Relaxed structures: AlAs0.25Sb0.75/In0.3125Al0.6875As0.375Sb0.625 on InP(001)

Each layer is strained to the substrate's lattice, and an alloy is one quasirandom cell.

A superlattice of the two layers (Al42As17In6Sb31), relaxed in r2SCAN:
96
Lattice="8.3226 0 0 0 8.3226 0 0 0 37.443" pbc="T T T"
Al 0.034 4.035 0.613
Al 4.142 4.111 0.592
Al 0.128 0.114 0.718
Al 4.056 0.053 0.683
As 2.089 0.054 2.225
Sb 6.253 0.055 2.197
Sb 2.085 4.134 2.235
Sb 6.253 4.101 2.193
Al 6.253 6.241 3.739
Al 2.079 6.359 3.677
Al 2.012 1.991 3.789
Al 6.341 2.076 3.881
As 0.036 2.063 5.313
Sb 4.152 2.066 5.342
Sb 0.022 6.254 5.341
Sb 4.149 6.257 5.335
Al 0.007 0.121 6.849
Al 0.023 4.034 6.832
Al 4.151 4.146 6.939
Al 4.168 0.014 6.959
Sb 2.059 0.06 8.518
Sb 6.276 0.064 8.512
Sb 2.058 4.094 8.521
Sb 6.273 4.098 8.513
Al 2.067 6.24 10.026
Al 6.262 6.256 10.035
Al 2.083 2.075 10.237
Al 6.244 2.062 10.243
As 0.01 2.054 11.64
As 4.155 2.053 11.644
Sb 0.01 6.263 11.642
Sb 4.156 6.261 11.642
Al 4.171 4.038 13.11
Al 8.316 4.055 13.08
Al 0.082 0.102 13.177
Al 4.075 0.118 13.205
Sb 6.26 0.048 14.735
As 2.057 0.072 14.673
Sb 2.063 4.123 14.682
Sb 6.264 4.11 14.73
Al 2.072 6.362 16.106
Al 1.973 1.995 16.25
Al 6.244 6.24 16.294
Al 6.379 2.078 16.41
As 0.068 2.069 17.849
Sb 4.124 2.065 17.776
Sb 0.07 6.251 17.835
Sb 4.087 6.261 17.824
Al 4.06 0.041 19.422
Al 0.101 0.106 19.361
Al 0.118 4.053 19.363
Al 4.031 4.122 19.391
Sb 6.249 0.043 20.892
As 2.07 0.133 20.857
As 2.082 4.029 20.881
Sb 6.225 4.123 20.884
In 2.122 6.256 22.326
Al 2.097 2.064 22.419
Al 6.135 6.252 22.436
Al 6.229 2.074 22.562
As 0.03 2.074 23.836
As 4.136 1.999 23.914
As 4.218 6.339 23.946
Sb 8.226 6.234 23.974
Al 4.185 0.01 25.422
In 4.186 4.167 25.456
In 8.291 0.131 25.604
In 8.287 4.016 25.597
Sb 2.216 8.279 27.172
Sb 6.093 0.051 27.294
Sb 2.117 4.212 27.275
Sb 6.187 4.111 27.401
Al 2.099 6.274 28.862
Al 6.229 6.27 28.909
In 2.188 2.056 28.974
Al 6.087 2.053 29.03
Sb 4.136 6.243 30.538
Sb 0.032 6.261 30.511
As 4.222 2.078 30.614
Sb 8.239 2.064 30.569
Al 4.095 0.108 32.062
Al 4.106 4.05 32.069
Al 0.069 4.163 32.155
Al 0.083 8.32 32.176
As 2.127 0.127 33.543
As 2.117 4.028 33.532
Sb 6.206 0.011 33.662
Sb 6.212 4.151 33.7
In 2.198 6.236 34.993
Al 2.096 2.078 35.085
Al 6.247 2.054 35.317
Al 6.091 6.268 35.267
As 0.078 2.047 36.596
As 4.101 2.059 36.613
Sb 8.308 6.265 36.667
As 4.16 6.263 36.768
